Relaxed surfaces of Ba8ZrNb19O36 (P4/mmm)

Miller indices refer to the conventional cell with roughly a = 4.2 Å, c = 49.8 Å. A slab's termination, or an adsorbate's site, needn't be the most stable one. Unless it was free, the lattice is the bulk crystal's, which may come from another functional.

A (001) slab (8 Ba, 19 Nb, 36 O and 1 Zr atoms), relaxed in r2SCAN with the first 53 atoms held:
64
Lattice="4.1826 0 0 0 4.1826 0 0 0 63.0146" pbc="T T F"
Nb 2.091 2.091 12.009
O 2.091 0 12.129
O 0 2.091 12.129
Ba 0 0 14.075
O 2.091 2.091 14.165
O 2.091 0 16.133
O 0 2.091 16.133
Nb 2.091 2.091 16.133
O 2.091 2.091 18.1
Ba 0 0 18.19
O 2.091 0 20.137
O 0 2.091 20.137
Nb 2.091 2.091 20.256
O 0 0 22.251
Nb 2.091 0 22.251
Nb 0 2.091 22.251
Nb 2.091 2.091 24.247
O 2.091 0 24.365
O 0 2.091 24.365
Ba 0 0 26.314
O 2.091 2.091 26.402
O 2.091 0 28.368
O 0 2.091 28.368
Nb 2.091 2.091 28.372
O 2.091 2.091 30.336
Ba 0 0 30.434
O 2.091 0 32.373
O 0 2.091 32.373
Nb 2.091 2.091 32.498
O 0 0 34.482
Nb 2.091 0 34.495
Nb 0 2.091 34.495
Nb 2.091 2.091 36.512
O 2.091 0 36.603
O 0 2.091 36.603
Ba 0 0 38.632
O 2.091 2.091 38.613
O 2.091 0 40.715
O 0 2.091 40.715
Zr 2.091 2.091 40.715
Ba 0 0 42.797
O 2.091 2.091 42.816
O 2.091 0 44.826
O 0 2.091 44.826
Nb 2.091 2.091 44.917
O 0 0 46.947
Nb 2.091 0 46.934
Nb 0 2.091 46.934
Nb 2.091 2.091 48.931
O 2.091 0 49.056
O 0 2.091 49.056
Ba 0 0 50.995
O 2.091 2.091 51.093
O 2.091 0 7.933
O 0 2.091 7.933
Nb 2.091 2.091 8.03
O 0 0 10.047
Nb 2.091 0 9.983
Nb 0 2.091 9.983
O 2.091 0 53.095
O 0 2.091 53.095
Nb 2.091 2.091 53.078
Ba 0 0 54.951
O 2.091 2.091 55.024

A (001) slab with H added as an adsorbate (16 Ba, 1 H, 38 Nb, 72 O and 2 Zr atoms), relaxed in r2SCAN with the first 118 atoms held:
129
Lattice="4.1826 4.1826 0 -4.1826 4.1826 0 0 0 63.0146" pbc="T T F"
O 0 2.091 6.683
O -2.091 4.183 6.683
O 2.091 4.183 6.683
O 0 6.274 6.683
Nb -2.091 2.091 6.78
Nb 2.091 2.091 6.78
Nb 0 2.091 8.733
Nb -2.091 4.183 8.733
Nb 2.091 4.183 8.733
Nb 0 6.274 8.733
O 0 0 8.797
O 0 4.183 8.797
Nb -2.091 2.091 10.759
Nb 2.091 2.091 10.759
O 0 2.091 10.879
O -2.091 4.183 10.879
O 2.091 4.183 10.879
O 0 6.274 10.879
Ba 0 0 12.825
Ba 0 4.183 12.825
O -2.091 2.091 12.915
O 2.091 2.091 12.915
Nb -2.091 2.091 14.883
O 0 2.091 14.883
Nb 2.091 2.091 14.883
O -2.091 4.183 14.883
O 2.091 4.183 14.883
O 0 6.274 14.883
Ba 0 0 16.94
O -2.091 2.091 16.85
O 2.091 2.091 16.85
Ba 0 4.183 16.94
O 0 2.091 18.887
O -2.091 4.183 18.887
O 2.091 4.183 18.887
O 0 6.274 18.887
Nb -2.091 2.091 19.006
Nb 2.091 2.091 19.006
O 0 0 21.001
Nb 0 2.091 21.001
Nb -2.091 4.183 21.001
O 0 4.183 21.001
Nb 2.091 4.183 21.001
Nb 0 6.274 21.001
Nb -2.091 2.091 22.997
Nb 2.091 2.091 22.997
O 0 2.091 23.115
O -2.091 4.183 23.115
O 2.091 4.183 23.115
O 0 6.274 23.115
Ba 0 0 25.064
Ba 0 4.183 25.064
O -2.091 2.091 25.152
O 2.091 2.091 25.152
Nb -2.091 2.091 27.122
O 0 2.091 27.118
Nb 2.091 2.091 27.122
O -2.091 4.183 27.118
O 2.091 4.183 27.118
O 0 6.274 27.118
O -2.091 2.091 29.086
O 2.091 2.091 29.086
Ba 0 0 29.184
Ba 0 4.183 29.184
O 0 2.091 31.123
O -2.091 4.183 31.123
O 2.091 4.183 31.123
O 0 6.274 31.123
Nb -2.091 2.091 31.248
Nb 2.091 2.091 31.248
O 0 0 33.232
Nb 0 2.091 33.245
Nb -2.091 4.183 33.245
O 0 4.183 33.232
Nb 2.091 4.183 33.245
Nb 0 6.274 33.245
Nb -2.091 2.091 35.262
Nb 2.091 2.091 35.262
O 0 2.091 35.353
O -2.091 4.183 35.353
O 2.091 4.183 35.353
O 0 6.274 35.353
Ba 0 0 37.382
O -2.091 2.091 37.363
O 2.091 2.091 37.363
Ba 0 4.183 37.382
Zr -2.091 2.091 39.465
O 0 2.091 39.465
Zr 2.091 2.091 39.465
O -2.091 4.183 39.465
O 2.091 4.183 39.465
O 0 6.274 39.465
Ba 0 0 41.547
Ba 0 4.183 41.547
O -2.091 2.091 41.566
O 2.091 2.091 41.566
O 0 2.091 43.576
O -2.091 4.183 43.576
O 2.091 4.183 43.576
O 0 6.274 43.576
Nb -2.091 2.091 43.667
Nb 2.091 2.091 43.667
O 0 0 45.697
Nb 0 2.091 45.684
Nb -2.091 4.183 45.684
O 0 4.183 45.697
Nb 2.091 4.183 45.684
Nb 0 6.274 45.684
Nb -2.091 2.091 47.681
Nb 2.091 2.091 47.681
O 0 2.091 47.806
O -2.091 4.183 47.806
O 2.091 4.183 47.806
O 0 6.274 47.806
Ba 0 0 49.745
Ba 0 4.183 49.745
O -2.091 2.091 49.843
O 2.091 2.091 49.843
O 0 2.095 51.676
O -2.093 4.182 51.835
O 2.091 4.182 51.837
Nb -2.05 2.097 51.859
Nb 2.048 2.097 51.859
O 0 6.276 51.932
O -1.862 2.089 53.723
O 1.862 2.086 53.723
Ba -0.001 4.292 53.944
Ba -0.001 8.272 53.936
H -0.001 6.282 55.532

A (001) slab with H added as an adsorbate (16 Ba, 1 H, 38 Nb, 72 O and 2 Zr atoms), relaxed in r2SCAN with the first 116 atoms held:
129
Lattice="4.1826 4.1826 0 -4.1826 4.1826 0 0 0 63.0146" pbc="T T F"
O -2.091 2.091 6.74
O 2.091 2.091 6.74
Ba 0 0 6.814
Ba 0 4.183 6.814
Nb -2.091 2.091 8.687
O 0 2.091 8.67
Nb 2.091 2.091 8.687
O -2.091 4.183 8.67
O 2.091 4.183 8.67
O 0 6.274 8.67
O -2.091 2.091 10.672
O 2.091 2.091 10.672
Ba 0 0 10.77
Ba 0 4.183 10.77
O 0 2.091 12.708
O -2.091 4.183 12.708
O 2.091 4.183 12.708
O 0 6.274 12.708
Nb -2.091 2.091 12.834
Nb 2.091 2.091 12.834
O 0 0 14.817
Nb 0 2.091 14.831
Nb -2.091 4.183 14.831
O 0 4.183 14.817
Nb 2.091 4.183 14.831
Nb 0 6.274 14.831
Nb -2.091 2.091 16.848
Nb 2.091 2.091 16.848
O 0 2.091 16.938
O -2.091 4.183 16.938
O 2.091 4.183 16.938
O 0 6.274 16.938
O -2.091 2.091 18.948
O 2.091 2.091 18.948
Ba 0 0 18.967
Ba 0 4.183 18.967
Zr -2.091 2.091 21.05
O 0 2.091 21.05
Zr 2.091 2.091 21.05
O -2.091 4.183 21.05
O 2.091 4.183 21.05
O 0 6.274 21.05
Ba 0 0 23.133
Ba 0 4.183 23.133
O -2.091 2.091 23.152
O 2.091 2.091 23.152
O 0 2.091 25.162
O -2.091 4.183 25.162
O 2.091 4.183 25.162
O 0 6.274 25.162
Nb -2.091 2.091 25.252
Nb 2.091 2.091 25.252
O 0 0 27.283
Nb 0 2.091 27.269
Nb -2.091 4.183 27.269
O 0 4.183 27.283
Nb 2.091 4.183 27.269
Nb 0 6.274 27.269
Nb -2.091 2.091 29.266
Nb 2.091 2.091 29.266
O 0 2.091 29.392
O -2.091 4.183 29.392
O 2.091 4.183 29.392
O 0 6.274 29.392
Ba 0 0 31.33
Ba 0 4.183 31.33
O -2.091 2.091 31.429
O 2.091 2.091 31.429
Nb -2.091 2.091 33.393
O 0 2.091 33.396
Nb 2.091 2.091 33.393
O -2.091 4.183 33.396
O 2.091 4.183 33.396
O 0 6.274 33.396
O -2.091 2.091 35.362
O 2.091 2.091 35.362
Ba 0 0 35.45
Ba 0 4.183 35.45
O 0 2.091 37.399
O -2.091 4.183 37.399
O 2.091 4.183 37.399
O 0 6.274 37.399
Nb -2.091 2.091 37.518
Nb 2.091 2.091 37.518
O 0 0 39.514
Nb 0 2.091 39.513
Nb -2.091 4.183 39.513
O 0 4.183 39.514
Nb 2.091 4.183 39.513
Nb 0 6.274 39.513
Nb -2.091 2.091 41.509
Nb 2.091 2.091 41.509
O 0 2.091 41.628
O -2.091 4.183 41.628
O 2.091 4.183 41.628
O 0 6.274 41.628
Ba 0 0 43.574
Ba 0 4.183 43.574
O -2.091 2.091 43.664
O 2.091 2.091 43.664
Nb -2.091 2.091 45.632
O 0 2.091 45.632
Nb 2.091 2.091 45.632
O -2.091 4.183 45.632
O 2.091 4.183 45.632
O 0 6.274 45.632
O -2.091 2.091 47.599
O 2.091 2.091 47.599
Ba 0 0 47.689
Ba 0 4.183 47.689
O 0 2.091 49.636
O -2.091 4.183 49.636
O 2.091 4.183 49.636
O 0 6.274 49.636
Nb -2.091 2.091 49.755
Nb 2.091 2.091 49.755
O 0 0 51.713
O 0 4.183 51.713
Nb -0.012 2.091 51.781
Nb -2.091 4.171 51.781
Nb 2.091 4.194 51.782
Nb 0.012 6.274 51.782
Nb -2.091 2.091 53.779
O -0.006 2.091 53.825
O -2.091 4.176 53.825
O 2.091 4.189 53.825
O 0.007 6.274 53.825
Nb 2.091 2.091 53.867
H 2.092 2.092 55.656

A (001) slab with N added as an adsorbate (16 Ba, 1 N, 38 Nb, 72 O and 2 Zr atoms), relaxed in r2SCAN with the first 116 atoms held:
129
Lattice="4.1826 4.1826 0 -4.1826 4.1826 0 0 0 63.0146" pbc="T T F"
O -2.091 2.091 6.74
O 2.091 2.091 6.74
Ba 0 0 6.814
Ba 0 4.183 6.814
Nb -2.091 2.091 8.687
O 0 2.091 8.67
Nb 2.091 2.091 8.687
O -2.091 4.183 8.67
O 2.091 4.183 8.67
O 0 6.274 8.67
O -2.091 2.091 10.672
O 2.091 2.091 10.672
Ba 0 0 10.77
Ba 0 4.183 10.77
O 0 2.091 12.708
O -2.091 4.183 12.708
O 2.091 4.183 12.708
O 0 6.274 12.708
Nb -2.091 2.091 12.834
Nb 2.091 2.091 12.834
O 0 0 14.817
Nb 0 2.091 14.831
Nb -2.091 4.183 14.831
O 0 4.183 14.817
Nb 2.091 4.183 14.831
Nb 0 6.274 14.831
Nb -2.091 2.091 16.848
Nb 2.091 2.091 16.848
O 0 2.091 16.938
O -2.091 4.183 16.938
O 2.091 4.183 16.938
O 0 6.274 16.938
O -2.091 2.091 18.948
O 2.091 2.091 18.948
Ba 0 0 18.967
Ba 0 4.183 18.967
Zr -2.091 2.091 21.05
O 0 2.091 21.05
Zr 2.091 2.091 21.05
O -2.091 4.183 21.05
O 2.091 4.183 21.05
O 0 6.274 21.05
Ba 0 0 23.133
Ba 0 4.183 23.133
O -2.091 2.091 23.152
O 2.091 2.091 23.152
O 0 2.091 25.162
O -2.091 4.183 25.162
O 2.091 4.183 25.162
O 0 6.274 25.162
Nb -2.091 2.091 25.252
Nb 2.091 2.091 25.252
O 0 0 27.283
Nb 0 2.091 27.269
Nb -2.091 4.183 27.269
O 0 4.183 27.283
Nb 2.091 4.183 27.269
Nb 0 6.274 27.269
Nb -2.091 2.091 29.266
Nb 2.091 2.091 29.266
O 0 2.091 29.392
O -2.091 4.183 29.392
O 2.091 4.183 29.392
O 0 6.274 29.392
Ba 0 0 31.33
Ba 0 4.183 31.33
O -2.091 2.091 31.429
O 2.091 2.091 31.429
Nb -2.091 2.091 33.393
O 0 2.091 33.396
Nb 2.091 2.091 33.393
O -2.091 4.183 33.396
O 2.091 4.183 33.396
O 0 6.274 33.396
O -2.091 2.091 35.362
O 2.091 2.091 35.362
Ba 0 0 35.45
Ba 0 4.183 35.45
O 0 2.091 37.399
O -2.091 4.183 37.399
O 2.091 4.183 37.399
O 0 6.274 37.399
Nb -2.091 2.091 37.518
Nb 2.091 2.091 37.518
O 0 0 39.514
Nb 0 2.091 39.513
Nb -2.091 4.183 39.513
O 0 4.183 39.514
Nb 2.091 4.183 39.513
Nb 0 6.274 39.513
Nb -2.091 2.091 41.509
Nb 2.091 2.091 41.509
O 0 2.091 41.628
O -2.091 4.183 41.628
O 2.091 4.183 41.628
O 0 6.274 41.628
Ba 0 0 43.574
Ba 0 4.183 43.574
O -2.091 2.091 43.664
O 2.091 2.091 43.664
Nb -2.091 2.091 45.632
O 0 2.091 45.632
Nb 2.091 2.091 45.632
O -2.091 4.183 45.632
O 2.091 4.183 45.632
O 0 6.274 45.632
O -2.091 2.091 47.599
O 2.091 2.091 47.599
Ba 0 0 47.689
Ba 0 4.183 47.689
O 0 2.091 49.636
O -2.091 4.183 49.636
O 2.091 4.183 49.636
O 0 6.274 49.636
Nb -2.091 2.091 49.755
Nb 2.091 2.091 49.755
O 0 0 51.748
O 0 4.182 51.748
Nb -0.059 2.091 51.778
Nb -2.091 4.124 51.778
Nb 2.091 4.241 51.778
Nb 0.059 6.274 51.778
Nb -2.092 2.091 53.817
O -0.024 2.091 53.789
O -2.092 4.159 53.789
O 2.091 4.206 53.788
O 0.024 6.274 53.788
Nb 2.091 2.091 54.356
N 2.092 2.092 56.023

A (001) slab (16 Ba, 38 Nb, 72 O and 2 Zr atoms), relaxed in r2SCAN with the first 116 atoms held:
128
Lattice="4.1826 4.1826 0 -4.1826 4.1826 0 0 0 63.0146" pbc="T T F"
O -2.091 2.091 6.74
O 2.091 2.091 6.74
Ba 0 0 6.814
Ba 0 4.183 6.814
Nb -2.091 2.091 8.687
O 0 2.091 8.67
Nb 2.091 2.091 8.687
O -2.091 4.183 8.67
O 2.091 4.183 8.67
O 0 6.274 8.67
O -2.091 2.091 10.672
O 2.091 2.091 10.672
Ba 0 0 10.77
Ba 0 4.183 10.77
O 0 2.091 12.708
O -2.091 4.183 12.708
O 2.091 4.183 12.708
O 0 6.274 12.708
Nb -2.091 2.091 12.834
Nb 2.091 2.091 12.834
O 0 0 14.817
Nb 0 2.091 14.831
Nb -2.091 4.183 14.831
O 0 4.183 14.817
Nb 2.091 4.183 14.831
Nb 0 6.274 14.831
Nb -2.091 2.091 16.848
Nb 2.091 2.091 16.848
O 0 2.091 16.938
O -2.091 4.183 16.938
O 2.091 4.183 16.938
O 0 6.274 16.938
O -2.091 2.091 18.948
O 2.091 2.091 18.948
Ba 0 0 18.967
Ba 0 4.183 18.967
Zr -2.091 2.091 21.05
O 0 2.091 21.05
Zr 2.091 2.091 21.05
O -2.091 4.183 21.05
O 2.091 4.183 21.05
O 0 6.274 21.05
Ba 0 0 23.133
Ba 0 4.183 23.133
O -2.091 2.091 23.152
O 2.091 2.091 23.152
O 0 2.091 25.162
O -2.091 4.183 25.162
O 2.091 4.183 25.162
O 0 6.274 25.162
Nb -2.091 2.091 25.252
Nb 2.091 2.091 25.252
O 0 0 27.283
Nb 0 2.091 27.269
Nb -2.091 4.183 27.269
O 0 4.183 27.283
Nb 2.091 4.183 27.269
Nb 0 6.274 27.269
Nb -2.091 2.091 29.266
Nb 2.091 2.091 29.266
O 0 2.091 29.392
O -2.091 4.183 29.392
O 2.091 4.183 29.392
O 0 6.274 29.392
Ba 0 0 31.33
Ba 0 4.183 31.33
O -2.091 2.091 31.429
O 2.091 2.091 31.429
Nb -2.091 2.091 33.393
O 0 2.091 33.396
Nb 2.091 2.091 33.393
O -2.091 4.183 33.396
O 2.091 4.183 33.396
O 0 6.274 33.396
O -2.091 2.091 35.362
O 2.091 2.091 35.362
Ba 0 0 35.45
Ba 0 4.183 35.45
O 0 2.091 37.399
O -2.091 4.183 37.399
O 2.091 4.183 37.399
O 0 6.274 37.399
Nb -2.091 2.091 37.518
Nb 2.091 2.091 37.518
O 0 0 39.514
Nb 0 2.091 39.513
Nb -2.091 4.183 39.513
O 0 4.183 39.514
Nb 2.091 4.183 39.513
Nb 0 6.274 39.513
Nb -2.091 2.091 41.509
Nb 2.091 2.091 41.509
O 0 2.091 41.628
O -2.091 4.183 41.628
O 2.091 4.183 41.628
O 0 6.274 41.628
Ba 0 0 43.574
Ba 0 4.183 43.574
O -2.091 2.091 43.664
O 2.091 2.091 43.664
Nb -2.091 2.091 45.632
O 0 2.091 45.632
Nb 2.091 2.091 45.632
O -2.091 4.183 45.632
O 2.091 4.183 45.632
O 0 6.274 45.632
O -2.091 2.091 47.599
O 2.091 2.091 47.599
Ba 0 0 47.689
Ba 0 4.183 47.689
O 0 2.091 49.636
O -2.091 4.183 49.636
O 2.091 4.183 49.636
O 0 6.274 49.636
Nb -2.091 2.091 49.755
Nb 2.091 2.091 49.755
O 0 0 51.718
O 0 4.183 51.718
Nb 0 2.091 51.78
Nb -2.091 4.183 51.78
Nb 2.091 4.183 51.78
Nb 0 6.274 51.78
Nb -2.091 2.091 53.734
Nb 2.091 2.091 53.733
O 0 2.091 53.829
O -2.091 4.183 53.829
O 2.091 4.183 53.829
O 0 6.274 53.829

A (001) slab (8 Ba, 19 Nb, 36 O and 1 Zr atoms), relaxed in RPBE with the first 53 atoms held:
64
Lattice="4.2301 0 0 0 4.2301 0 0 0 63.688" pbc="T T F"
Nb 2.115 2.115 12.048
O 2.115 0 12.158
O 0 2.115 12.158
Ba 0 0 14.152
O 2.115 2.115 14.246
O 2.115 0 16.238
O 0 2.115 16.238
Nb 2.115 2.115 16.238
O 2.115 2.115 18.23
Ba 0 0 18.323
O 2.115 0 20.317
O 0 2.115 20.317
Nb 2.115 2.115 20.428
O 0 0 22.446
Nb 2.115 0 22.446
Nb 0 2.115 22.446
Nb 2.115 2.115 24.465
O 2.115 0 24.575
O 0 2.115 24.575
Ba 0 0 26.572
O 2.115 2.115 26.663
O 2.115 0 28.654
O 0 2.115 28.654
Nb 2.115 2.115 28.656
O 2.115 2.115 30.646
Ba 0 0 30.749
O 2.115 0 32.734
O 0 2.115 32.734
Nb 2.115 2.115 32.847
O 0 0 34.857
Nb 2.115 0 34.871
Nb 0 2.115 34.871
Nb 2.115 2.115 36.913
O 2.115 0 36.992
O 0 2.115 36.992
O 2.115 2.115 39.049
Ba 0 0 39.068
O 2.115 0 41.18
O 0 2.115 41.18
Zr 2.115 2.115 41.18
Ba 0 0 43.292
O 2.115 2.115 43.311
O 2.115 0 45.368
O 0 2.115 45.368
Nb 2.115 2.115 45.448
O 0 0 47.503
Nb 2.115 0 47.489
Nb 0 2.115 47.489
Nb 2.115 2.115 49.513
O 2.115 0 49.626
O 0 2.115 49.626
Ba 0 0 51.611
O 2.115 2.115 51.714
O 2.115 0 7.929
O 0 2.115 7.929
Nb 2.115 2.115 8.027
Nb 2.115 0 9.995
Nb 0 2.115 9.995
O 0 0 10.055
O 2.115 0 53.746
O 0 2.115 53.746
Nb 2.115 2.115 53.73
Ba 0 0 55.612
O 2.115 2.115 55.695

A (001) slab with C added as an adsorbate (16 Ba, 1 C, 38 Nb, 72 O and 2 Zr atoms), relaxed in RPBE with the first 118 atoms held:
129
Lattice="4.2301 4.2301 0 -4.2301 4.2301 0 0 0 63.688" pbc="T T F"
O 0 2.115 6.679
O -2.115 4.23 6.679
O 2.115 4.23 6.679
O 0 6.345 6.679
Nb -2.115 2.115 6.777
Nb 2.115 2.115 6.777
Nb 0 2.115 8.745
Nb -2.115 4.23 8.745
Nb 2.115 4.23 8.745
Nb 0 6.345 8.745
O 0 0 8.805
O 0 4.23 8.805
Nb -2.115 2.115 10.798
Nb 2.115 2.115 10.798
O 0 2.115 10.908
O -2.115 4.23 10.908
O 2.115 4.23 10.908
O 0 6.345 10.908
Ba 0 0 12.902
Ba 0 4.23 12.902
O -2.115 2.115 12.996
O 2.115 2.115 12.996
Nb -2.115 2.115 14.988
O 0 2.115 14.988
Nb 2.115 2.115 14.988
O -2.115 4.23 14.988
O 2.115 4.23 14.988
O 0 6.345 14.988
O -2.115 2.115 16.98
O 2.115 2.115 16.98
Ba 0 0 17.073
Ba 0 4.23 17.073
O 0 2.115 19.067
O -2.115 4.23 19.067
O 2.115 4.23 19.067
O 0 6.345 19.067
Nb -2.115 2.115 19.178
Nb 2.115 2.115 19.178
O 0 0 21.196
Nb 0 2.115 21.196
Nb -2.115 4.23 21.196
O 0 4.23 21.196
Nb 2.115 4.23 21.196
Nb 0 6.345 21.196
Nb -2.115 2.115 23.215
Nb 2.115 2.115 23.215
O 0 2.115 23.325
O -2.115 4.23 23.325
O 2.115 4.23 23.325
O 0 6.345 23.325
Ba 0 0 25.322
Ba 0 4.23 25.322
O -2.115 2.115 25.413
O 2.115 2.115 25.413
Nb -2.115 2.115 27.406
O 0 2.115 27.404
Nb 2.115 2.115 27.406
O -2.115 4.23 27.404
O 2.115 4.23 27.404
O 0 6.345 27.404
O -2.115 2.115 29.396
O 2.115 2.115 29.396
Ba 0 0 29.499
Ba 0 4.23 29.499
O 0 2.115 31.484
O -2.115 4.23 31.484
O 2.115 4.23 31.484
O 0 6.345 31.484
Nb -2.115 2.115 31.597
Nb 2.115 2.115 31.597
O 0 0 33.607
Nb 0 2.115 33.621
Nb -2.115 4.23 33.621
O 0 4.23 33.607
Nb 2.115 4.23 33.621
Nb 0 6.345 33.621
Nb -2.115 2.115 35.663
O 0 2.115 35.742
Nb 2.115 2.115 35.663
O -2.115 4.23 35.742
O 2.115 4.23 35.742
O 0 6.345 35.742
Ba 0 0 37.818
O -2.115 2.115 37.799
O 2.115 2.115 37.799
Ba 0 4.23 37.818
Zr -2.115 2.115 39.93
O 0 2.115 39.93
Zr 2.115 2.115 39.93
O -2.115 4.23 39.93
O 2.115 4.23 39.93
O 0 6.345 39.93
Ba 0 0 42.042
Ba 0 4.23 42.042
O -2.115 2.115 42.061
O 2.115 2.115 42.061
O 0 2.115 44.118
O -2.115 4.23 44.118
O 2.115 4.23 44.118
O 0 6.345 44.118
Nb -2.115 2.115 44.198
Nb 2.115 2.115 44.198
Nb 0 2.115 46.239
Nb -2.115 4.23 46.239
Nb 2.115 4.23 46.239
Nb 0 6.345 46.239
O 0 0 46.253
O 0 4.23 46.253
Nb -2.115 2.115 48.263
Nb 2.115 2.115 48.263
O 0 2.115 48.376
O -2.115 4.23 48.376
O 2.115 4.23 48.376
O 0 6.345 48.376
Ba 0 0 50.361
Ba 0 4.23 50.361
O -2.115 2.115 50.464
O 2.115 2.115 50.464
O -0.018 2.113 52.506
Nb 2.112 2.112 52.45
O -2.117 4.212 52.506
O 2.113 4.245 52.511
O 0.015 6.343 52.511
Nb 2.113 6.343 52.524
O -2.112 2.118 54.469
O 2.108 2.108 54.461
Ba -0.005 4.225 54.597
Ba 4.226 4.226 54.597
C 2.106 2.106 55.776

A (001) slab with C added as an adsorbate (16 Ba, 1 C, 38 Nb, 72 O and 2 Zr atoms), relaxed in RPBE with the first 116 atoms held:
129
Lattice="4.2301 4.2301 0 -4.2301 4.2301 0 0 0 63.688" pbc="T T F"
O -2.115 2.115 6.743
O 2.115 2.115 6.743
Ba 0 0 6.826
Ba 0 4.23 6.826
Nb -2.115 2.115 8.708
O 0 2.115 8.692
Nb 2.115 2.115 8.708
O -2.115 4.23 8.692
O 2.115 4.23 8.692
O 0 6.345 8.692
O -2.115 2.115 10.724
O 2.115 2.115 10.724
Ba 0 0 10.827
Ba 0 4.23 10.827
O 0 2.115 12.812
O -2.115 4.23 12.812
O 2.115 4.23 12.812
O 0 6.345 12.812
Nb -2.115 2.115 12.925
Nb 2.115 2.115 12.925
O 0 0 14.935
Nb 0 2.115 14.949
Nb -2.115 4.23 14.949
O 0 4.23 14.935
Nb 2.115 4.23 14.949
Nb 0 6.345 14.949
Nb -2.115 2.115 16.99
Nb 2.115 2.115 16.99
O 0 2.115 17.07
O -2.115 4.23 17.07
O 2.115 4.23 17.07
O 0 6.345 17.07
Ba 0 0 19.146
O -2.115 2.115 19.127
O 2.115 2.115 19.127
Ba 0 4.23 19.146
Zr -2.115 2.115 21.258
O 0 2.115 21.258
Zr 2.115 2.115 21.258
O -2.115 4.23 21.258
O 2.115 4.23 21.258
O 0 6.345 21.258
Ba 0 0 23.37
O -2.115 2.115 23.389
O 2.115 2.115 23.389
Ba 0 4.23 23.37
O 0 2.115 25.446
O -2.115 4.23 25.446
O 2.115 4.23 25.446
O 0 6.345 25.446
Nb -2.115 2.115 25.525
Nb 2.115 2.115 25.525
O 0 0 27.581
Nb 0 2.115 27.567
Nb -2.115 4.23 27.567
O 0 4.23 27.581
Nb 2.115 4.23 27.567
Nb 0 6.345 27.567
Nb -2.115 2.115 29.591
Nb 2.115 2.115 29.591
O 0 2.115 29.704
O -2.115 4.23 29.704
O 2.115 4.23 29.704
O 0 6.345 29.704
Ba 0 0 31.689
Ba 0 4.23 31.689
O -2.115 2.115 31.792
O 2.115 2.115 31.792
Nb -2.115 2.115 33.782
O 0 2.115 33.784
Nb 2.115 2.115 33.782
O -2.115 4.23 33.784
O 2.115 4.23 33.784
O 0 6.345 33.784
O -2.115 2.115 35.775
O 2.115 2.115 35.775
Ba 0 0 35.866
Ba 0 4.23 35.866
O 0 2.115 37.863
O -2.115 4.23 37.863
O 2.115 4.23 37.863
O 0 6.345 37.863
Nb -2.115 2.115 37.973
Nb 2.115 2.115 37.973
O 0 0 39.992
Nb 0 2.115 39.992
Nb -2.115 4.23 39.992
O 0 4.23 39.992
Nb 2.115 4.23 39.992
Nb 0 6.345 39.992
Nb -2.115 2.115 42.01
Nb 2.115 2.115 42.01
O 0 2.115 42.121
O -2.115 4.23 42.121
O 2.115 4.23 42.121
O 0 6.345 42.121
Ba 0 0 44.115
Ba 0 4.23 44.115
O -2.115 2.115 44.208
O 2.115 2.115 44.208
Nb -2.115 2.115 46.2
O 0 2.115 46.2
Nb 2.115 2.115 46.2
O -2.115 4.23 46.2
O 2.115 4.23 46.2
O 0 6.345 46.2
O -2.115 2.115 48.192
O 2.115 2.115 48.192
Ba 0 0 48.286
Ba 0 4.23 48.286
O 0 2.115 50.28
O -2.115 4.23 50.28
O 2.115 4.23 50.28
O 0 6.345 50.28
Nb -2.115 2.115 50.39
Nb 2.115 2.115 50.39
O 0 0 52.417
O 0 4.23 52.417
Nb -0.045 2.115 52.452
Nb -2.115 4.185 52.452
Nb 2.115 4.275 52.452
Nb 0.045 6.345 52.452
Nb -2.115 2.115 54.472
O -0.054 2.115 54.47
O -2.115 4.177 54.47
O 2.115 4.285 54.471
O 0.055 6.346 54.471
Nb 2.115 2.115 54.86
C 2.115 2.115 56.652
